Relaxed point defects in AlGaTe2 (P63mc)

Each is one defect in a periodic cell, named by the atoms that it adds and removes. Nearby atoms may have rearranged, and its site needn't be the most stable one. Unless it was free, the lattice is the bulk crystal's, which may come from another functional.

Al in place of one Ga atom (Al15Ga13Te28, charge -2), loosely relaxed in r2SCAN+rVV10:
56
Lattice="8.1554 7.0627 0 -2.0388 10.5941 0 0 0 17.0555" pbc="T T T"
Te 6.143 5.825 1.64
Te 0.075 2.336 1.726
Te 0.103 9.341 1.758
Te 4.069 9.416 1.755
Te 2.2 5.94 1.933
Te 6.189 12.797 1.925
Te 2.052 12.932 1.85
Al 2.025 3.566 3.045
Al -1.967 10.485 2.991
Al 4.15 14.127 2.995
Al 0.053 7.004 3.076
Al 2.06 10.562 3.081
Al 4.485 7.241 3.235
Al 6.142 10.183 3.216
Al 6.891 7.721 4.954
Ga 1.928 3.532 5.527
Ga 4.021 14.233 5.478
Ga 3.878 7.019 5.629
Ga -0.073 7.215 5.554
Ga 1.951 10.582 5.558
Ga 6.044 10.723 5.615
Te -0.097 9.534 6.747
Te 2.016 12.998 6.737
Te -0.084 2.299 6.751
Te 6.034 5.942 6.804
Te 4.017 9.446 6.835
Te 6.039 13.087 6.827
Te 1.837 5.86 6.883
Te -0.012 4.689 10.28
Te 4.078 4.703 10.285
Te 2.038 8.241 10.26
Te 6.114 8.241 10.298
Te 0.005 11.772 10.271
Te 4.08 11.771 10.285
Te 6.121 15.304 10.28
Al 2.044 3.523 11.542
Al 0.017 7.054 11.527
Al 4.075 7.06 11.538
Al -2.021 10.593 11.538
Al 2.048 10.586 11.533
Al 4.091 14.126 11.543
Al 6.121 10.594 11.555
Ga 2.046 3.53 14.023
Ga 0.018 7.055 14.011
Ga 4.096 7.058 14.015
Ga -2.018 10.59 14.019
Ga 2.055 10.588 14.016
Ga 6.139 10.602 14.034
Ga 4.089 14.13 14.022
Te 0.009 4.718 15.315
Te 4.072 4.708 15.296
Te 2.046 8.232 15.289
Te 6.124 8.24 15.292
Te 0.006 11.767 15.298
Te 4.078 11.775 15.297
Te 6.126 15.298 15.294

Al in place of one Te atom (Al15Ga14Te27, charge +1), relaxed in r2SCAN+rVV10:
56
Lattice="8.1554 7.0627 0 -2.0388 10.5941 0 0 0 17.0555" pbc="T T T"
Te 2.029 5.89 1.814
Te 6.088 5.931 1.808
Te 0.003 9.441 1.829
Te 4.039 9.421 1.776
Te 2.049 12.971 1.794
Te 6.089 12.986 1.803
Te -0.064 2.441 1.859
Al 8.134 7.126 2.983
Al 2.043 3.536 3.051
Al -0.023 7.068 3.055
Al 4.038 7.094 3.07
Al 2.044 10.627 3.061
Al 5.971 10.664 3.117
Al 4.065 14.181 3.059
Ga 2.206 3.386 5.543
Ga 0.019 6.948 5.535
Ga -1.94 10.384 5.47
Ga 2.057 10.589 5.543
Ga 4.173 14.177 5.545
Ga 4.06 7.029 5.554
Ga 5.958 10.558 5.602
Al -0.079 2.416 6.184
Te 2.023 5.742 6.83
Te 0.023 9.384 6.821
Te 6.179 6.007 6.862
Te 3.986 9.362 6.883
Te 6.132 12.942 6.855
Te 2.159 12.964 6.857
Te -0.008 4.683 10.273
Te 4.086 4.708 10.299
Te 2.036 8.232 10.306
Te 6.13 8.251 10.284
Te -0.008 11.776 10.269
Te 4.08 11.764 10.307
Te 6.119 15.296 10.302
Al 2.047 3.528 11.541
Al 0.005 7.04 11.542
Al 4.098 7.063 11.542
Al -2.025 10.593 11.546
Al 2.037 10.594 11.543
Al 6.127 10.59 11.559
Al 4.088 14.12 11.555
Ga 2.046 3.525 14.021
Ga 0.004 7.049 14.022
Ga 4.104 7.065 14.021
Ga -2.024 10.599 14.024
Ga 2.041 10.597 14.024
Ga 6.134 10.59 14.036
Ga 4.088 14.126 14.029
Te 0.004 4.707 15.301
Te 4.069 4.711 15.285
Te 2.037 8.233 15.275
Te 6.123 8.24 15.3
Te -0.003 11.774 15.302
Te 4.076 11.77 15.287
Te 6.117 15.309 15.29

Al in place of one Te atom (Al15Ga14Te27, charge +3), loosely relaxed in r2SCAN+rVV10:
56
Lattice="8.1554 7.0627 0 -2.0388 10.5941 0 0 0 17.0555" pbc="T T T"
Al -0.257 2.593 0.154
Te 2.016 5.81 1.699
Te 6.205 5.907 1.707
Te 4.178 9.331 1.713
Te 0.012 9.447 1.716
Te 6.183 12.881 1.675
Te 1.975 12.957 1.727
Al 6.442 10.412 2.771
Al 4.114 14.071 2.926
Al 0.001 7.037 2.964
Al 4.1 6.988 2.968
Al 2.111 10.571 2.962
Al 2.022 3.53 3.065
Al -1.993 10.374 3.154
Ga 6.267 10.474 5.335
Ga 0.012 7.033 5.431
Ga 4.099 6.98 5.436
Ga 2.083 10.533 5.428
Ga 4.115 14.071 5.394
Ga 1.987 3.431 5.576
Ga -1.988 10.603 5.633
Te 4.188 9.375 6.603
Te 6.146 12.834 6.61
Te 2.057 5.839 6.697
Te 6.153 5.799 6.712
Te 0.088 9.349 6.748
Te 2.1 12.896 6.676
Te 0.004 2.313 6.869
Te -0.036 4.772 10.413
Te 4.05 4.795 10.429
Te 6.08 8.284 10.4
Te -0.029 11.831 10.396
Te 3.991 11.827 10.404
Te 6.096 15.344 10.424
Te 2.008 8.317 10.524
Al 2.021 3.586 11.631
Al 8.138 7.118 11.631
Al 6.063 10.654 11.593
Al -0.033 7.088 11.69
Al 4.088 7.134 11.697
Al 1.972 10.694 11.715
Al 4.05 14.178 11.655
Ga 2.051 3.589 14.115
Ga 8.141 7.111 14.114
Ga 6.005 10.697 14.069
Ga 4.056 14.2 14.133
Ga 3.938 7.076 14.197
Ga -0.055 7.279 14.188
Ga 2.066 10.656 14.232
Te -0.06 4.734 15.375
Te 6.111 8.358 15.409
Te 4.038 4.753 15.465
Te 1.983 8.322 15.531
Te -0.152 11.904 15.531
Te 4.048 11.871 15.484
Te 6.04 15.401 15.474

Al in place of one Te atom (Al15Ga14Te27, charge -1), relaxed in r2SCAN+rVV10:
56
Lattice="8.1554 7.0627 0 -2.0388 10.5941 0 0 0 17.0555" pbc="T T T"
Te 2.033 5.886 1.822
Te 6.105 5.919 1.835
Te -0.026 9.446 1.838
Te 4.064 9.456 1.811
Te 2.014 12.966 1.807
Te 6.102 12.975 1.807
Te -0.01 2.378 2.001
Al -0.015 7.075 3.069
Al 4.05 7.102 3.071
Al 2.016 10.62 3.078
Al 4.044 14.144 3.068
Al 2.084 3.579 3.218
Al 6.036 10.663 3.184
Al 6.086 17.62 3.227
Ga 0.004 7.044 5.546
Ga 4.05 14.136 5.546
Ga 4.068 7.132 5.551
Ga 1.989 10.604 5.56
Ga 2.035 3.529 5.714
Ga 8.112 7.078 5.725
Ga 6.117 10.623 5.668
Al -0.014 2.368 6.337
Te 2.075 5.93 6.816
Te 6.043 5.866 6.83
Te 0.001 9.368 6.817
Te 4.037 9.468 6.828
Te 2.086 12.927 6.847
Te 6.11 13.017 6.819
Te -0.002 4.691 10.23
Te 6.13 8.249 10.233
Te -0.003 11.784 10.241
Te 4.078 4.705 10.269
Te 2.041 8.252 10.268
Te 4.086 11.774 10.272
Te 6.117 15.307 10.267
Al 2.042 3.533 11.521
Al 0.012 7.05 11.501
Al 4.097 7.068 11.504
Al -2.025 10.603 11.511
Al 2.045 10.605 11.517
Al 6.131 10.59 11.517
Al 4.09 14.127 11.523
Ga 2.045 3.527 14.003
Ga 0.01 7.052 13.984
Ga 4.111 7.073 13.986
Ga -2.026 10.603 13.991
Ga 2.038 10.602 13.998
Ga 6.139 10.59 13.997
Ga 4.093 14.131 13.998
Te 0.002 4.713 15.28
Te 4.075 4.719 15.262
Te 2.041 8.235 15.252
Te 6.128 8.245 15.285
Te -0.008 11.774 15.287
Te 4.081 11.772 15.262
Te 6.123 15.312 15.265

Al in place of one Te atom (Al15Ga14Te27, charge -3), relaxed in r2SCAN+rVV10:
56
Lattice="8.1554 7.0627 0 -2.0388 10.5941 0 0 0 17.0555" pbc="T T T"
Te 2.084 6.027 1.814
Te 4.112 9.596 1.831
Te 2.047 13.094 1.778
Te 6.191 6.091 1.91
Te -0.034 9.61 1.939
Te 6.139 13.072 1.854
Te 0.024 2.495 1.956
Al 0.029 7.196 3.076
Al 4.092 7.242 3.08
Al 2.064 10.763 3.097
Al 4.064 14.276 3.057
Al 2.102 3.698 3.189
Al 6.112 10.749 3.239
Al 0.002 0.201 3.388
Ga 0.035 7.161 5.539
Ga 4.117 7.268 5.545
Ga 4.039 14.276 5.522
Ga 2.044 10.721 5.574
Ga 1.976 3.599 5.668
Ga 6.259 10.668 5.728
Ga -0.009 0.325 5.918
Te 2.129 6.051 6.742
Te 6.064 5.98 6.842
Te 0.052 9.473 6.808
Te 4.081 9.58 6.843
Te 2.094 13.054 6.826
Te 6.102 13.145 6.752
Al 0.063 2.61 6.88
Te 0.092 4.041 9.312
Te 6.073 15.141 10.241
Te 4.069 4.578 10.304
Te 0.051 11.495 10.321
Te 4.108 11.574 10.345
Te 1.811 7.861 10.439
Te 6.067 8.21 10.446
Al 1.866 3.396 11.22
Al 6.554 11.091 11.426
Al 4.042 6.941 11.54
Al 4.069 13.967 11.487
Al 6.049 17.473 11.493
Al 2.067 10.264 11.556
Al -0.367 6.521 11.678
Ga 1.84 3.521 13.769
Ga 6.229 10.547 13.871
Ga 4.017 7.007 14.008
Ga 2.061 10.462 14.011
Ga 4.095 14.055 13.96
Ga 6.084 17.497 13.971
Ga -0.067 7.082 14.088
Te 3.957 4.56 15.102
Te -0.042 11.747 15.11
Te 6.1 8.188 15.207
Te 4.111 11.69 15.189
Te 0.007 4.64 15.353
Te 2.018 8.184 15.406
Te 5.992 15.255 15.413

Al in place of one Te atom (Al15Ga14Te27, charge -2, atomic moments summing to 0.3 μB), relaxed in r2SCAN+rVV10:
56
Lattice="8.1554 7.0627 0 -2.0388 10.5941 0 0 0 17.0555" pbc="T T T"
Te 2.032 5.889 1.883
Te 6.119 5.943 1.87
Te -0.033 9.47 1.887
Te 4.093 9.476 1.887
Te 1.993 12.994 1.858
Te 6.113 12.955 1.881
Te -0.009 2.392 1.996
Al -0.012 7.1 3.11
Al 4.052 7.108 3.112
Al 2.02 10.64 3.114
Al 4.047 14.161 3.082
Al 2.037 3.569 3.31
Al 8.124 7.083 3.294
Al 6.091 10.641 3.307
Ga 4.045 14.157 5.547
Ga 0.006 7.077 5.58
Ga 4.06 7.134 5.587
Ga 1.988 10.626 5.589
Ga 1.891 3.452 5.818
Ga 8.104 7.269 5.794
Ga 6.273 10.552 5.808
Te 2.065 5.94 6.825
Te 6.053 5.874 6.822
Te -0.008 9.4 6.818
Te 4.036 9.48 6.828
Te 2.096 12.953 6.845
Te 6.099 13.05 6.816
Al -0.004 2.369 6.973
Te 6.115 8.245 10.141
Te -0.001 11.781 10.143
Te -0.002 4.703 10.151
Te 4.081 4.71 10.225
Te 2.03 8.244 10.207
Te 4.084 11.764 10.205
Te 6.115 15.295 10.22
Al 0.008 0.018 11.417
Al 2.035 3.523 11.433
Al 6.138 10.58 11.432
Al 0.015 7.039 11.455
Al 4.084 7.087 11.457
Al 2.039 10.598 11.457
Al 4.084 14.113 11.463
Ga 2.043 3.492 13.921
Ga 0.017 7.031 13.936
Ga 4.093 7.047 13.938
Ga -2.027 10.589 13.906
Ga 2.054 10.565 13.94
Ga 6.145 10.557 13.922
Ga 4.092 14.1 13.938
Te 0.008 4.676 15.22
Te 4.068 4.684 15.203
Te 2.038 8.214 15.231
Te 6.13 8.218 15.226
Te -0.009 11.746 15.221
Te 4.094 11.744 15.208
Te 6.118 15.3 15.199

Te in place of one Ga atom (Al14Ga13Te29, charge +1), relaxed in r2SCAN+rVV10:
56
Lattice="8.1554 7.0627 0 -2.0388 10.5941 0 0 0 17.0555" pbc="T T T"
Te 2.024 5.877 1.624
Te 4.075 9.409 1.646
Te 2.047 12.945 1.613
Te 6.083 12.97 1.661
Te -0.004 2.293 1.912
Te 6.128 5.923 1.977
Te -0.05 9.437 1.959
Al 2.107 3.556 2.922
Al 2.108 10.643 2.945
Al 6.045 10.646 2.943
Al -0.014 6.962 2.957
Al 3.95 7.111 2.971
Al 4.026 14.053 2.995
Al 8.136 7.072 3.249
Ga 2.208 3.535 5.384
Ga -0.02 6.872 5.417
Ga 3.863 7.177 5.436
Ga 2.231 10.617 5.409
Ga 6.053 10.743 5.408
Ga 3.935 14.022 5.471
Te 6.119 17.623 6.024
Te 0.467 9.146 6.723
Te 0.048 2.877 6.758
Te 1.978 5.781 6.792
Te 5.645 5.76 6.765
Te 4.198 9.451 6.791
Te 1.993 12.84 6.826
Te 6.032 13.049 6.784
Te 4.081 4.705 10.342
Te 2.058 8.235 10.34
Te 6.131 8.236 10.31
Te -0.003 11.768 10.314
Te 4.088 11.772 10.327
Te 6.132 15.313 10.302
Te 0.008 4.716 10.358
Al 2.053 3.519 11.594
Al 0.013 7.077 11.59
Al 4.108 7.063 11.589
Al -2.024 10.592 11.582
Al 2.05 10.598 11.574
Al 6.128 10.583 11.58
Al 4.109 14.13 11.571
Ga 4.115 14.141 14.049
Ga 2.066 3.521 14.07
Ga 0.005 7.072 14.066
Ga 4.103 7.071 14.066
Ga -2.024 10.593 14.059
Ga 2.045 10.6 14.05
Ga 6.135 10.576 14.054
Te 0.004 4.703 15.316
Te 4.1 4.716 15.322
Te 2.037 8.25 15.322
Te 6.13 8.237 15.343
Te -0.001 11.765 15.339
Te 4.086 11.777 15.296
Te 6.123 15.317 15.347

Te in place of one Ga atom (Al14Ga13Te29, charge -1), loosely relaxed in r2SCAN+rVV10:
56
Lattice="8.1554 7.0627 0 -2.0388 10.5941 0 0 0 17.0555" pbc="T T T"
Te 5.752 5.809 1.445
Te -0.036 9.43 1.645
Te -0.15 2.488 1.663
Te 1.822 5.918 1.921
Te 3.935 9.538 1.902
Te 1.896 12.932 1.896
Te 6.056 13.052 1.945
Al 7.836 7.045 2.386
Al 3.942 7.097 2.963
Al 3.945 14.237 3.05
Al 1.881 3.514 3.127
Al 6.035 10.648 3.143
Al 1.811 10.609 3.21
Al -0.157 7.265 3.272
Te 6.26 16.809 4.736
Ga 4.084 7.111 5.426
Ga 3.981 14.14 5.521
Ga 1.906 3.413 5.605
Ga 6.246 10.568 5.608
Ga 1.885 10.489 5.72
Ga 0.103 7.187 5.757
Te 6.232 5.993 6.615
Te 4.13 9.422 6.737
Te 6.076 12.999 6.747
Te 2.196 5.808 6.761
Te 2.012 12.934 6.817
Te -0.013 2.392 6.989
Te 0.258 9.261 7.354
Te 4.168 4.731 10.313
Te 0.055 4.755 10.27
Te 6.178 8.244 10.308
Te 0.074 11.78 10.306
Te 4.14 11.781 10.295
Te 6.174 15.305 10.329
Te 2.162 8.229 10.356
Al 2.095 3.553 11.509
Al 6.197 10.615 11.534
Al 0.093 7.079 11.566
Al 4.183 7.064 11.619
Al -1.966 10.61 11.551
Al 2.124 10.597 11.569
Al 4.151 14.122 11.573
Ga 2.061 3.528 13.981
Ga 0.076 7.097 14.037
Ga -1.973 10.611 14.03
Ga 2.116 10.599 14.048
Ga 6.181 10.619 14.016
Ga 4.133 14.127 14.044
Ga 4.161 7.056 14.078
Te 0.049 4.736 15.286
Te 4.075 4.672 15.277
Te 2.105 8.248 15.335
Te 6.182 8.273 15.315
Te 0.051 11.788 15.301
Te 4.141 11.785 15.324
Te 6.161 15.321 15.307

Te in place of one Ga atom (Al14Ga13Te29, charge -3), loosely relaxed in r2SCAN+rVV10:
56
Lattice="8.1554 7.0627 0 -2.0388 10.5941 0 0 0 17.0555" pbc="T T T"
Te 0.044 9.21 1.321
Te -0.169 2.506 1.391
Te 5.862 5.758 1.645
Te 6.011 12.925 2.032
Te 1.915 5.797 2.054
Te 3.889 9.442 2.096
Te 1.823 12.822 2.077
Al 8.114 7.031 2.181
Al -0.091 7.215 3.144
Al 6.09 10.448 3.123
Al 1.683 3.27 3.229
Al 4.009 7.041 3.153
Al 3.899 14.121 3.178
Al 1.171 10.549 3.42
Te -1.323 10.902 4.53
Ga 4.198 6.957 5.628
Ga 6.323 10.479 5.625
Ga 3.975 14.252 5.641
Ga 1.808 3.458 5.708
Ga -0.036 7.293 5.669
Ga 1.96 10.372 5.776
Te 6.071 12.949 6.69
Te 2.015 5.905 6.751
Te 4.189 9.386 6.806
Te 1.976 12.895 6.778
Te 6.163 5.884 6.943
Te -0.033 2.507 7.285
Te 0.134 9.285 7.347
Te 4.128 4.731 10.225
Te 2.145 8.254 10.248
Te 0.056 4.782 10.251
Te 6.172 8.267 10.286
Te 0.078 11.798 10.283
Te 4.147 11.797 10.263
Te 6.169 15.309 10.278
Al 2.097 3.581 11.496
Al 0.101 7.113 11.528
Al 4.156 7.064 11.535
Al -1.968 10.612 11.497
Al 2.129 10.593 11.514
Al 6.206 10.637 11.512
Al 4.118 14.158 11.508
Ga 2.082 3.556 13.971
Ga 4.175 7.044 13.997
Ga 0.104 7.136 13.995
Ga -1.965 10.619 13.976
Ga 2.135 10.587 13.995
Ga 6.201 10.637 13.993
Ga 4.114 14.139 13.983
Te 6.146 15.325 15.247
Te 4.101 4.695 15.286
Te 0.062 4.783 15.261
Te 2.158 8.245 15.295
Te 6.183 8.264 15.26
Te 0.071 11.788 15.251
Te 4.141 11.796 15.281

Te in place of one Ga atom (Al14Ga13Te29, charge -2, atomic moments summing to 0.6 μB), relaxed in r2SCAN+rVV10:
56
Lattice="8.1554 7.0627 0 -2.0388 10.5941 0 0 0 17.0555" pbc="T T T"
Te 0.064 9.193 1.353
Te -0.127 2.427 1.54
Te 5.88 5.75 1.667
Te 1.956 5.814 1.966
Te 3.906 9.454 2.023
Te 1.841 12.841 2.009
Te 6.015 12.879 1.97
Al 6.094 17.521 2.293
Al -0.09 7.131 3.081
Al 4.014 7.076 3.134
Al 6.058 10.447 3.145
Al 1.785 3.404 3.202
Al 3.923 14.086 3.152
Al 1.278 10.58 3.358
Te -1.272 10.917 4.649
Ga 4.169 6.978 5.606
Ga -0.037 7.176 5.588
Ga 6.292 10.502 5.638
Ga 3.974 14.248 5.61
Ga 1.819 3.483 5.699
Ga 2.057 10.429 5.697
Te 6.054 12.968 6.707
Te 2.023 5.926 6.781
Te 4.185 9.378 6.833
Te 1.974 12.905 6.772
Te 6.147 5.894 6.892
Te 0.052 9.338 7.083
Te -0.031 2.575 7.288
Te 4.116 4.724 10.239
Te 0.051 4.785 10.299
Te 2.097 8.259 10.294
Te 6.169 8.264 10.287
Te 0.063 11.791 10.288
Te 4.132 11.793 10.262
Te 6.158 15.319 10.295
Al 2.092 3.568 11.521
Al 4.149 7.059 11.526
Al -1.977 10.615 11.522
Al 2.116 10.614 11.537
Al 6.186 10.63 11.528
Al 4.113 14.143 11.518
Al 0.062 7.11 11.571
Ga 2.082 3.553 13.993
Ga 0.084 7.118 14.031
Ga 4.157 7.05 13.993
Ga -1.979 10.614 13.997
Ga 2.129 10.605 14.015
Ga 6.179 10.629 14.006
Ga 4.114 14.127 13.993
Te 4.105 4.704 15.285
Te 0.046 4.753 15.287
Te 2.145 8.252 15.294
Te 6.162 8.259 15.272
Te 0.055 11.79 15.268
Te 4.135 11.796 15.312
Te 6.134 15.319 15.268

Te in place of one Al atom (Al13Ga14Te29, charge +1), relaxed in r2SCAN+rVV10:
56
Lattice="8.1554 7.0627 0 -2.0388 10.5941 0 0 0 17.0555" pbc="T T T"
Te 1.974 12.87 1.648
Te 2.138 5.81 1.68
Te 0.026 9.352 1.733
Te 4.058 9.403 1.71
Te 6.105 12.914 1.678
Te -0.01 2.235 1.789
Te 6.09 5.854 1.78
Al 1.958 3.445 2.912
Al 0.057 6.922 2.894
Al 6.179 10.538 2.896
Al 3.99 13.993 2.906
Al 4.03 7.097 3.015
Al 2.062 10.598 2.997
Te 6.126 16.454 3.694
Ga 2.103 3.564 5.392
Ga 0.003 6.984 5.388
Ga 6.046 10.624 5.375
Ga 4.035 14.037 5.399
Ga 4.025 7.133 5.485
Ga 2.05 10.628 5.481
Ga 0 0.082 6.09
Te 2.053 5.883 6.744
Te 6.11 12.961 6.698
Te 0 2.524 6.772
Te 6.017 5.81 6.773
Te 0.095 9.329 6.801
Te 4.091 9.456 6.771
Te 2.017 12.949 6.782
Te 2.042 8.246 10.328
Te 6.11 8.241 10.347
Te 4.083 11.778 10.335
Te 6.124 15.309 10.336
Te 0.006 4.712 10.354
Te 4.079 4.721 10.355
Te 0 11.783 10.356
Al 2.056 3.544 11.618
Al 0.017 7.073 11.594
Al 4.074 7.076 11.614
Al -2.034 10.596 11.6
Al 2.054 10.592 11.59
Al 6.127 10.597 11.6
Al 4.091 14.129 11.59
Ga 0 0.009 14.075
Ga 2.054 3.549 14.108
Ga 0.008 7.065 14.071
Ga 4.096 7.095 14.102
Ga 2.039 10.607 14.067
Ga 6.139 10.601 14.078
Ga 4.097 14.134 14.066
Te -0.007 11.774 15.344
Te 4.075 11.778 15.322
Te 6.115 15.313 15.336
Te 0.001 4.726 15.354
Te 4.108 4.733 15.356
Te 2.013 8.264 15.356
Te 6.123 8.256 15.365

Te in place of one Al atom (Al13Ga14Te29, charge -1), relaxed in r2SCAN+rVV10:
56
Lattice="8.1554 7.0627 0 -2.0388 10.5941 0 0 0 17.0555" pbc="T T T"
Te 0.275 9.255 1.221
Te -0.005 2.376 1.599
Te 4.135 9.394 1.847
Te 2.026 12.937 1.796
Te 6.075 12.984 1.835
Te 2.135 5.835 1.871
Te 6.213 5.96 1.907
Al 1.905 10.482 2.827
Al 1.91 3.421 2.948
Al 0.01 7.234 2.855
Al 6.251 10.554 2.936
Al 4.098 7.074 3.126
Al 4.021 14.152 3.056
Te 6.236 16.811 3.797
Ga 1.83 10.54 5.343
Ga 1.898 3.438 5.439
Ga -0.081 7.115 5.355
Ga 6.048 10.582 5.416
Ga 3.937 14.15 5.531
Ga 3.984 7.035 5.596
Ga 7.835 6.972 6.195
Te 1.893 5.828 6.711
Te 3.955 9.476 6.685
Te 1.911 12.843 6.703
Te 6.068 12.971 6.666
Te -0.138 2.411 6.914
Te -0.024 9.347 6.902
Te 5.774 5.723 7.136
Te 0.036 4.707 10.328
Te 4.077 4.654 10.346
Te 2.093 8.238 10.288
Te 6.164 8.252 10.309
Te 0.043 11.769 10.327
Te 4.131 11.764 10.294
Te 6.157 15.298 10.319
Al 4.142 7.037 11.531
Al 2.055 3.515 11.62
Al 0.067 7.069 11.562
Al -1.988 10.593 11.576
Al 2.105 10.585 11.563
Al 6.165 10.6 11.589
Al 4.125 14.105 11.564
Ga 4.19 7.048 13.987
Ga 0.077 7.069 14.03
Ga 2.11 10.588 14.039
Ga 4.134 14.116 14.034
Ga 2.09 3.539 14.092
Ga -1.971 10.605 14.054
Ga 6.191 10.602 14.069
Te 0.048 4.748 15.341
Te 4.147 4.726 15.318
Te 2.155 8.208 15.253
Te 6.17 8.235 15.317
Te 0.064 11.772 15.324
Te 4.128 11.771 15.32
Te 6.156 15.299 15.288

Te in place of one Al atom (Al13Ga14Te29, charge -3), relaxed in r2SCAN+rVV10:
56
Lattice="8.1554 7.0627 0 -2.0388 10.5941 0 0 0 17.0555" pbc="T T T"
Te -0.022 2.612 1.003
Te 6.015 5.681 1.467
Te 0.123 9.231 1.483
Te 1.987 5.644 2.012
Te 4.188 9.271 1.961
Te 1.935 12.772 1.959
Te 6.061 12.751 1.993
Al 4.171 6.797 2.916
Al -0.045 7.084 2.904
Al 4.017 14.155 2.925
Al 1.639 3.022 3.029
Al 1.934 10.331 2.957
Al 6.504 10.072 3.052
Te -0.003 0.695 3.72
Ga 4.154 7.004 5.414
Ga -0.051 7.173 5.416
Ga 1.946 10.514 5.447
Ga 4.032 14.215 5.424
Ga 1.854 3.501 5.491
Ga 6.264 10.599 5.489
Ga -0.022 0.131 6.187
Te 4.114 9.413 6.641
Te 2.024 5.929 6.674
Te 2.002 12.927 6.651
Te 6.087 12.996 6.698
Te 6.011 5.826 6.999
Te 0.067 9.362 7.004
Te -0.018 2.561 7.234
Te 2.098 8.294 10.249
Te 4.063 4.718 10.295
Te 0.006 4.804 10.312
Te 6.129 8.296 10.322
Te 0.018 11.806 10.311
Te 4.102 11.822 10.293
Te 6.102 15.358 10.302
Al 4.098 7.077 11.544
Al 0.045 7.177 11.535
Al 0.023 0.046 11.577
Al 2.024 3.573 11.571
Al 2.081 10.621 11.555
Al 6.147 10.662 11.576
Al 4.082 14.166 11.572
Ga 2.03 3.582 14.036
Ga 4.084 7.094 14.004
Ga 0.041 7.167 13.989
Ga 2.079 10.619 14.029
Ga 4.08 14.189 14.05
Ga 0.031 0.044 14.056
Ga 6.155 10.664 14.052
Te 4.048 4.748 15.31
Te 0.009 4.844 15.291
Te 2.077 8.274 15.315
Te 6.104 8.28 15.277
Te 0.039 11.807 15.299
Te 4.084 11.826 15.31
Te 6.129 15.342 15.304

Te in place of one Al atom (Al13Ga14Te29, charge -2, atomic moments summing to 0.6 μB), relaxed in r2SCAN+rVV10:
56
Lattice="8.1554 7.0627 0 -2.0388 10.5941 0 0 0 17.0555" pbc="T T T"
Te 0.261 9.316 1.209
Te -0.052 2.406 1.548
Te 5.893 5.843 1.488
Te 4.088 9.447 1.901
Te 1.978 12.948 1.908
Te 6.05 13.044 1.904
Te 1.908 5.94 1.985
Al 1.832 3.472 2.935
Al 1.833 10.496 2.903
Al 6.244 10.58 2.933
Al 4.096 7.01 2.98
Al -0.192 7.46 3.014
Al 4.01 14.321 3.014
Te 6.211 16.895 3.723
Ga 1.897 3.418 5.427
Ga 1.842 10.474 5.42
Ga 6.135 10.55 5.416
Ga 4.12 6.986 5.483
Ga -0.011 7.156 5.486
Ga 3.987 14.195 5.493
Ga 6.035 17.46 6.185
Te 4.035 9.422 6.638
Te 2.017 5.811 6.68
Te 1.958 12.857 6.657
Te 6.084 12.947 6.67
Te -0.079 2.352 6.928
Te 5.886 5.748 7.119
Te 0.113 9.302 7.124
Te 0.035 4.705 10.296
Te 4.089 4.652 10.319
Te 2.122 8.216 10.319
Te 6.173 8.24 10.316
Te 0.053 11.753 10.327
Te 4.127 11.752 10.295
Te 6.155 15.284 10.335
Al 2.054 3.512 11.587
Al 4.164 7.01 11.557
Al 0.074 7.052 11.564
Al -1.981 10.585 11.582
Al 2.111 10.571 11.579
Al 6.173 10.595 11.578
Al 4.113 14.095 11.572
Ga 0.077 7.05 14.032
Ga 4.177 7.02 14.01
Ga 4.119 14.106 14.044
Ga 2.063 3.525 14.052
Ga -1.969 10.594 14.058
Ga 2.108 10.571 14.057
Ga 6.185 10.601 14.058
Te 0.041 4.732 15.341
Te 4.102 4.682 15.311
Te 2.142 8.193 15.286
Te 6.162 8.235 15.305
Te 0.061 11.774 15.321
Te 4.126 11.761 15.332
Te 6.157 15.283 15.288
